Relaxed structures: Fm-3m CaS(100) on Fm-3m MgSe(100)

8 cells of CaS(100) on 9 of MgSe(100), with [010] along [011]; the film is strained by +1.7% and +1.7% in the plane and −0.4% along its normal. The learned potential PET-MAD placed the film on the substrate, for up to three pairs of terminations. DFT then relaxed up to 6 Å on each side of the interface, with the rest of the substrate held and the rest of the film rigid, and the same atoms of each slab alone.

The interface (56 Ca, 63 Mg, 56 S and 63 Se atoms), relaxed in r2SCAN+rVV10:
238
Lattice="11.5633 0 0 0 11.5633 0 0 0 50.4" pbc="T T F"
Se 1.933 1.92 6.818
Se 5.788 1.92 6.818
Se 9.642 1.92 6.818
Se 1.933 5.774 6.818
Se 5.788 5.774 6.818
Se 9.642 5.774 6.818
Se 1.933 9.629 6.818
Se 5.788 9.629 6.818
Se 9.642 9.629 6.818
Mg 0.005 3.851 7.031
Mg 3.86 3.851 7.031
Mg 7.714 3.851 7.031
Mg 0.005 7.705 7.031
Mg 3.86 7.705 7.031
Mg 7.714 7.705 7.031
Mg 0.005 11.559 7.031
Mg 3.86 11.559 7.031
Mg 7.714 11.559 7.031
Mg 1.928 1.928 9.555
Mg 5.783 1.928 9.555
Mg 9.637 1.928 9.555
Mg 1.928 5.783 9.555
Mg 5.783 5.783 9.555
Mg 9.637 5.783 9.555
Mg 1.928 9.637 9.555
Mg 5.783 9.637 9.555
Mg 9.637 9.637 9.555
Se 3.853 3.852 9.662
Se 7.707 3.852 9.662
Se 11.562 3.852 9.662
Se 3.853 7.706 9.662
Se 7.707 7.706 9.662
Se 11.562 7.706 9.662
Se 3.853 11.561 9.662
Se 7.707 11.561 9.662
Se 11.562 11.561 9.662
Mg 0 0 12.35
Mg 3.854 0 12.35
Mg 7.709 0 12.35
Se 1.927 1.927 12.35
Se 5.782 1.927 12.35
Se 9.636 1.927 12.35
Mg 0 3.854 12.35
Mg 3.854 3.854 12.35
Mg 7.709 3.854 12.35
Se 1.927 5.782 12.35
Se 5.782 5.782 12.35
Se 9.636 5.782 12.35
Mg 0 7.709 12.35
Mg 3.854 7.709 12.35
Mg 7.709 7.709 12.35
Se 1.927 9.636 12.35
Se 5.782 9.636 12.35
Se 9.636 9.636 12.35
Se 0 0 15.075
Se 3.854 0 15.075
Se 7.709 0 15.075
Mg 1.927 1.927 15.075
Mg 5.782 1.927 15.075
Mg 9.636 1.927 15.075
Se 0 3.854 15.075
Se 3.854 3.854 15.075
Se 7.709 3.854 15.075
Mg 1.927 5.782 15.075
Mg 5.782 5.782 15.075
Mg 9.636 5.782 15.075
Se 0 7.709 15.075
Se 3.854 7.709 15.075
Se 7.709 7.709 15.075
Mg 1.927 9.636 15.075
Mg 5.782 9.636 15.075
Mg 9.636 9.636 15.075
Mg 0 0 17.8
Mg 3.854 0 17.8
Mg 7.709 0 17.8
Se 1.927 1.927 17.8
Se 5.782 1.927 17.8
Se 9.636 1.927 17.8
Mg 0 3.854 17.8
Mg 3.854 3.854 17.8
Mg 7.709 3.854 17.8
Se 1.927 5.782 17.8
Se 5.782 5.782 17.8
Se 9.636 5.782 17.8
Mg 0 7.709 17.8
Mg 3.854 7.709 17.8
Mg 7.709 7.709 17.8
Se 1.927 9.636 17.8
Se 5.782 9.636 17.8
Se 9.636 9.636 17.8
Se 0.021 0.024 20.515
Se 7.688 0.024 20.516
Se 3.855 3.858 20.469
Se 7.745 3.856 20.494
Se 11.528 3.857 20.494
Se 0.023 7.69 20.516
Se 3.855 7.746 20.494
Se 7.687 7.689 20.516
Se 3.854 11.53 20.495
Mg 9.637 1.889 20.571
Mg 1.974 1.976 20.587
Mg 5.735 1.975 20.586
Mg 1.973 5.738 20.587
Mg 5.737 5.738 20.586
Mg 9.636 5.826 20.574
Mg 1.887 9.639 20.573
Mg 5.823 9.639 20.573
Mg 9.636 9.637 20.577
Mg 7.74 3.857 23.059
Mg 11.533 3.857 23.061
Mg 3.855 7.743 23.057
Mg 3.855 11.536 23.062
Mg 0.027 0.032 23.176
Mg 7.683 0.032 23.178
Mg 0.03 7.685 23.181
Mg 7.68 7.684 23.183
Se 9.636 9.637 23.215
Se 5.761 1.95 23.294
Se 1.948 1.951 23.294
Se 1.948 5.765 23.296
Se 5.763 5.764 23.296
Se 9.637 1.907 23.396
Se 9.637 5.809 23.39
Se 1.904 9.641 23.394
Se 5.806 9.64 23.392
Mg 3.856 3.861 23.797
S 3.863 3.881 26.383
S 0.944 0.965 26.626
S 6.783 0.964 26.624
S 0.943 6.804 26.621
S 6.784 6.804 26.619
Ca 3.864 0.961 26.697
Ca 9.645 1 26.66
Ca 0.94 3.884 26.697
Ca 6.787 3.885 26.696
S 9.646 3.884 26.654
Ca 3.863 6.807 26.697
Ca 9.645 6.769 26.661
Ca 0.979 9.666 26.661
S 3.863 9.667 26.654
Ca 6.748 9.665 26.661
S 9.646 9.668 26.708
Ca 0.953 0.973 29.443
S 3.864 1.023 29.435
Ca 6.775 0.973 29.442
S 1.002 3.885 29.435
S 6.726 3.885 29.434
S 3.864 6.746 29.434
Ca 0.953 6.796 29.442
Ca 6.775 6.796 29.442
S 9.645 1.008 29.465
Ca 3.864 3.884 29.457
Ca 9.646 3.884 29.454
S 9.645 6.762 29.464
S 0.987 9.666 29.465
Ca 3.864 9.667 29.454
S 6.741 9.666 29.464
Ca 9.646 9.667 29.458
S 0.973 0.994 32.271
Ca 3.864 0.994 32.271
S 6.755 0.994 32.271
Ca 9.646 0.994 32.271
Ca 0.973 3.885 32.271
S 3.864 3.885 32.271
Ca 6.755 3.885 32.271
S 9.646 3.885 32.271
S 0.973 6.775 32.271
Ca 3.864 6.775 32.271
S 6.755 6.775 32.271
Ca 9.646 6.775 32.271
Ca 0.973 9.666 32.271
S 3.864 9.666 32.271
Ca 6.755 9.666 32.271
S 9.646 9.666 32.271
Ca 0.973 0.994 35.102
S 3.864 0.994 35.102
Ca 6.755 0.994 35.102
S 9.646 0.994 35.102
S 0.973 3.885 35.102
Ca 3.864 3.885 35.102
S 6.755 3.885 35.102
Ca 9.646 3.885 35.102
Ca 0.973 6.775 35.102
S 3.864 6.775 35.102
Ca 6.755 6.775 35.102
S 9.646 6.775 35.102
S 0.973 9.666 35.102
Ca 3.864 9.666 35.102
S 6.755 9.666 35.102
Ca 9.646 9.666 35.102
S 0.973 0.994 37.933
Ca 3.864 0.994 37.933
S 6.755 0.994 37.933
Ca 9.646 0.994 37.933
Ca 0.973 3.885 37.933
S 3.864 3.885 37.933
Ca 6.755 3.885 37.933
S 9.646 3.885 37.933
S 0.973 6.775 37.933
Ca 3.864 6.775 37.933
S 6.755 6.775 37.933
Ca 9.646 6.775 37.933
Ca 0.973 9.666 37.933
S 3.864 9.666 37.933
Ca 6.755 9.666 37.933
S 9.646 9.666 37.933
S 3.865 0.995 40.741
S 9.646 0.995 40.741
S 0.974 3.885 40.741
S 6.755 3.885 40.741
S 3.865 6.776 40.741
S 9.646 6.776 40.741
S 0.974 9.667 40.741
S 6.755 9.667 40.741
Ca 0.977 0.995 40.775
Ca 6.759 0.995 40.775
Ca 3.868 3.885 40.775
Ca 9.65 3.885 40.775
Ca 0.977 6.776 40.775
Ca 6.759 6.776 40.775
Ca 3.868 9.667 40.775
Ca 9.65 9.667 40.775
Ca 3.868 0.993 43.514
Ca 9.65 0.993 43.514
Ca 0.977 3.884 43.514
Ca 6.759 3.884 43.514
Ca 3.868 6.774 43.514
Ca 9.65 6.774 43.514
Ca 0.977 9.665 43.514
Ca 6.759 9.665 43.514
S 0.977 0.994 43.598
S 6.758 0.994 43.598
S 3.867 3.885 43.598
S 9.649 3.885 43.598
S 0.977 6.776 43.598
S 6.758 6.776 43.598
S 3.867 9.667 43.598
S 9.649 9.667 43.598

The strained slab of Fm-3m CaS(100) alone (56 Ca and 56 S atoms), relaxed in r2SCAN+rVV10:
112
Lattice="11.5633 0 0 0 11.5633 0 0 0 30.24" pbc="T T F"
S 0.975 0.996 6.624
S 6.756 0.996 6.625
S 3.865 3.887 6.627
S 9.647 3.887 6.625
S 0.975 6.777 6.624
S 6.756 6.777 6.624
S 3.865 9.669 6.624
S 9.647 9.668 6.623
Ca 3.866 0.991 6.709
Ca 9.647 0.995 6.709
Ca 0.976 3.885 6.709
Ca 6.757 3.886 6.709
Ca 3.866 6.776 6.709
Ca 9.648 6.774 6.709
Ca 0.976 9.667 6.709
Ca 6.758 9.667 6.709
Ca 0.973 0.994 9.447
Ca 6.756 0.994 9.447
Ca 3.865 3.885 9.448
Ca 9.647 3.885 9.447
Ca 0.974 6.777 9.447
Ca 6.756 6.777 9.447
Ca 3.865 9.667 9.447
Ca 9.647 9.667 9.447
S 3.864 0.997 9.48
S 9.646 0.996 9.48
S 0.974 3.887 9.479
S 6.753 3.887 9.479
S 3.864 6.777 9.479
S 9.645 6.778 9.48
S 0.973 9.669 9.48
S 6.754 9.669 9.48
S 0.972 0.996 12.29
Ca 3.863 0.996 12.29
S 6.754 0.996 12.29
Ca 9.645 0.996 12.29
Ca 0.972 3.887 12.29
S 3.863 3.887 12.29
Ca 6.754 3.887 12.29
S 9.645 3.887 12.29
S 0.972 6.778 12.29
Ca 3.863 6.778 12.29
S 6.754 6.778 12.29
Ca 9.645 6.778 12.29
Ca 0.972 9.668 12.29
S 3.863 9.668 12.29
Ca 6.754 9.668 12.29
S 9.645 9.668 12.29
Ca 0.972 0.996 15.121
S 3.863 0.996 15.121
Ca 6.754 0.996 15.121
S 9.645 0.996 15.121
S 0.972 3.887 15.121
Ca 3.863 3.887 15.121
S 6.754 3.887 15.121
Ca 9.645 3.887 15.121
Ca 0.972 6.778 15.121
S 3.863 6.778 15.121
Ca 6.754 6.778 15.121
S 9.645 6.778 15.121
S 0.972 9.668 15.121
Ca 3.863 9.668 15.121
S 6.754 9.668 15.121
Ca 9.645 9.668 15.121
S 0.972 0.996 17.952
Ca 3.863 0.996 17.952
S 6.754 0.996 17.952
Ca 9.645 0.996 17.952
Ca 0.972 3.887 17.952
S 3.863 3.887 17.952
Ca 6.754 3.887 17.952
S 9.645 3.887 17.952
S 0.972 6.778 17.952
Ca 3.863 6.778 17.952
S 6.754 6.778 17.952
Ca 9.645 6.778 17.952
Ca 0.972 9.668 17.952
S 3.863 9.668 17.952
Ca 6.754 9.668 17.952
S 9.645 9.668 17.952
Ca 0.976 0.997 20.795
S 3.864 0.997 20.761
Ca 6.758 0.997 20.795
S 9.645 0.997 20.761
S 0.973 3.888 20.761
Ca 3.867 3.888 20.795
S 6.755 3.888 20.761
Ca 9.649 3.888 20.795
Ca 0.976 6.779 20.795
S 3.864 6.778 20.761
Ca 6.758 6.779 20.795
S 9.645 6.778 20.761
S 0.973 9.669 20.761
Ca 3.867 9.669 20.795
S 6.755 9.669 20.761
Ca 9.649 9.669 20.795
Ca 3.867 0.995 23.534
Ca 9.649 0.995 23.534
Ca 0.976 3.886 23.534
Ca 6.758 3.886 23.534
Ca 3.867 6.777 23.534
Ca 9.649 6.777 23.534
Ca 0.976 9.668 23.534
Ca 6.758 9.668 23.534
S 0.976 0.997 23.617
S 6.758 0.997 23.617
S 3.867 3.887 23.617
S 9.648 3.887 23.617
S 0.976 6.778 23.617
S 6.758 6.778 23.617
S 3.867 9.669 23.617
S 9.648 9.669 23.617
